Relaxed structures from a DFT study of these cases:
- S in place of one Ru atom 1.3 Å below the Al-terminated RuAl(100) surface
- S in place of one Ru atom 4.3 Å below the Al-terminated RuAl(100) surface

They can include metastable forms, forms that only their symmetry keeps from distorting, and reference structures, such as a clean host or a free molecule. Many lattices were held, and may come from another functional. Learned potentials proposed many of the starting structures, and made any amorphous part.

A slab (40 Al, 31 Ru and 1 S atoms), relaxed in rev-vdW-DF2 with the first 24 atoms held:
72
Lattice="8.4615 0 0 0 8.4615 0 0 0 25.5" pbc="T T F"
Al 0 0 5.5
Al 4.231 0 5.5
Al 2.115 2.115 5.5
Al 6.346 2.115 5.5
Al 0 4.231 5.5
Al 4.231 4.231 5.5
Al 2.115 6.346 5.5
Al 6.346 6.346 5.5
Ru 2.115 0 6.996
Ru 6.346 0 6.996
Ru 0 2.115 6.996
Ru 4.231 2.115 6.996
Ru 2.115 4.231 6.996
Ru 6.346 4.231 6.996
Ru 0 6.346 6.996
Ru 4.231 6.346 6.996
Al 0 0 8.492
Al 4.231 0 8.492
Al 2.115 2.115 8.492
Al 6.346 2.115 8.492
Al 0 4.231 8.492
Al 4.231 4.231 8.492
Al 2.115 6.346 8.492
Al 6.346 6.346 8.492
Ru 2.126 0 10.007
Ru 6.354 0 9.988
Ru -0.001 2.116 9.988
Ru 4.227 2.114 9.988
Ru 2.111 4.231 9.989
Ru 6.344 4.231 9.975
Ru -0.001 6.346 9.988
Ru 4.227 6.348 9.988
Al 0.066 0 11.472
Al 4.232 0 11.473
Al 2.104 2.092 11.479
Al 6.338 2.144 11.469
Al 4.241 4.231 11.464
Al 8.43 4.231 11.478
Al 6.338 6.318 11.468
Al 2.104 6.37 11.479
Ru 6.423 0 12.879
Ru 2.101 4.231 12.908
Ru 4.209 2.125 12.984
Ru 8.444 2.109 12.984
Ru 6.321 4.231 12.997
Ru 4.209 6.337 12.984
Ru 8.444 6.353 12.984
Ru 2.175 0 13.124
Al 4.525 0 14.295
Al 8.405 0 14.448
Al 6.326 2.106 14.442
Al 2.039 2.263 14.405
Al 4.169 4.231 14.448
Al 8.426 4.231 14.44
Al 2.039 6.199 14.405
Al 6.326 6.356 14.441
S 2.631 0 15.606
Ru 4.124 1.98 16.01
Ru 8.404 2.139 16.038
Ru 6.206 4.231 16.021
Ru 8.404 6.323 16.038
Ru 4.124 6.482 16.009
Ru 6.357 0 16.068
Ru 2.059 4.231 16.061
Al 0.159 0 17.222
Al 2.03 2.081 17.342
Al 6.288 2.129 17.284
Al 4.142 4.231 17.26
Al 8.364 4.231 17.295
Al 6.287 6.333 17.284
Al 2.03 6.381 17.341
Al 4.367 0 17.565

A slab (40 Al, 31 Ru and 1 S atoms), relaxed in rev-vdW-DF2 with the first 24 atoms held:
72
Lattice="8.4615 0 0 0 8.4615 0 0 0 25.5" pbc="T T F"
Al 0 0 5.5
Al 4.231 0 5.5
Al 2.115 2.115 5.5
Al 6.346 2.115 5.5
Al 0 4.231 5.5
Al 4.231 4.231 5.5
Al 2.115 6.346 5.5
Al 6.346 6.346 5.5
Ru 2.115 0 6.996
Ru 6.346 0 6.996
Ru 0 2.115 6.996
Ru 4.231 2.115 6.996
Ru 2.115 4.231 6.996
Ru 6.346 4.231 6.996
Ru 0 6.346 6.996
Ru 4.231 6.346 6.996
Al 0 0 8.492
Al 4.231 0 8.492
Al 2.115 2.115 8.492
Al 6.346 2.115 8.492
Al 0 4.231 8.492
Al 4.231 4.231 8.492
Al 2.115 6.346 8.492
Al 6.346 6.346 8.492
Ru 2.115 0 9.981
Ru 6.347 0 9.987
Ru 4.233 2.117 9.986
Ru 8.46 2.117 9.986
Ru 2.116 4.231 9.987
Ru 6.346 4.231 9.984
Ru 4.233 6.344 9.986
Ru 8.46 6.344 9.986
Al 4.242 0 11.466
Al 8.451 0 11.466
Al 2.116 2.126 11.466
Al 6.346 2.127 11.486
Al 4.243 4.231 11.486
Al 8.45 4.231 11.486
Al 2.115 6.336 11.466
Al 6.346 6.335 11.486
Ru 2.115 0.001 12.947
Ru 6.346 0.001 12.956
Ru 0.019 2.097 12.979
Ru 4.212 2.097 12.979
Ru 2.116 4.232 12.956
Ru 6.347 4.231 12.995
Ru 0.019 6.365 12.979
Ru 4.212 6.366 12.978
Al 6.346 2.09 14.437
Al 0.026 4.231 14.437
Al 4.206 4.231 14.437
Al 6.346 6.372 14.437
Al 4.239 0.001 14.461
Al 8.453 0.001 14.461
Al 2.116 2.125 14.46
Al 2.116 6.339 14.461
Ru 0.008 2.108 15.991
Ru 4.223 2.108 15.992
Ru 2.116 4.232 16.049
Ru 6.347 4.231 15.992
Ru 0.008 6.354 15.992
Ru 4.224 6.354 15.992
Ru 6.346 0 16.051
Al 0.132 0.001 17.223
Al 4.099 0.001 17.224
Al 2.115 1.985 17.222
Al 2.116 6.478 17.224
Al 6.347 2.111 17.271
Al 0.006 4.231 17.271
Al 4.227 4.231 17.27
Al 6.347 6.349 17.271
S 2.116 -0.001 18.777

A slab (40 Al, 31 Ru and 1 S atoms), relaxed in rev-vdW-DF2 with the first 24 atoms held:
72
Lattice="8.4615 0 0 0 8.4615 0 0 0 25.5" pbc="T T F"
Al 0 0 5.5
Al 4.231 0 5.5
Al 2.115 2.115 5.5
Al 6.346 2.115 5.5
Al 0 4.231 5.5
Al 4.231 4.231 5.5
Al 2.115 6.346 5.5
Al 6.346 6.346 5.5
Ru 2.115 0 6.996
Ru 6.346 0 6.996
Ru 0 2.115 6.996
Ru 4.231 2.115 6.996
Ru 2.115 4.231 6.996
Ru 6.346 4.231 6.996
Ru 0 6.346 6.996
Ru 4.231 6.346 6.996
Al 0 0 8.492
Al 4.231 0 8.492
Al 2.115 2.115 8.492
Al 6.346 2.115 8.492
Al 0 4.231 8.492
Al 4.231 4.231 8.492
Al 2.115 6.346 8.492
Al 6.346 6.346 8.492
Ru 0 2.174 9.923
Ru 4.231 6.337 9.935
Ru 4.231 2.099 9.991
Ru 2.105 4.224 10.013
Ru 6.356 4.224 10.014
Ru 2.125 8.446 9.989
Ru 6.336 8.446 9.99
Ru 0 6.386 10.109
Al 8.46 0.253 11.329
Al 2.261 6.29 11.432
Al 6.201 6.29 11.434
Al 2.122 2.086 11.491
Al 6.339 2.086 11.491
Al -0.001 4.16 11.493
Al 4.231 4.188 11.483
Al 4.231 8.425 11.504
S 0.002 6.788 12.615
Ru 4.229 2.012 13.002
Ru -0.001 2.116 13.027
Ru 2.131 4.182 12.998
Ru 6.329 4.181 12.999
Ru 4.231 6.296 13.025
Ru 2.006 8.352 12.965
Ru 6.454 8.353 12.967
Al 2.121 2.057 14.482
Al 6.339 2.058 14.483
Al 4.23 4.169 14.496
Al 8.46 4.212 14.503
Al 2.142 6.284 14.529
Al 6.319 6.283 14.53
Al 4.23 8.412 14.469
Al -0.001 0.056 14.59
Ru 4.23 2.063 16.045
Ru 2.103 4.194 16.044
Ru 6.356 4.194 16.047
Ru 2.104 8.403 16.048
Ru 6.356 8.403 16.048
Ru -0.001 2.095 16.089
Ru -0.001 6.317 16.136
Ru 4.23 6.303 16.072
Al 2.125 2.072 17.302
Al 6.335 2.072 17.303
Al -0.001 4.19 17.342
Al 4.229 4.176 17.298
Al 2.136 6.296 17.339
Al 6.324 6.297 17.339
Al 4.23 8.42 17.3
Al 8.46 8.452 17.353
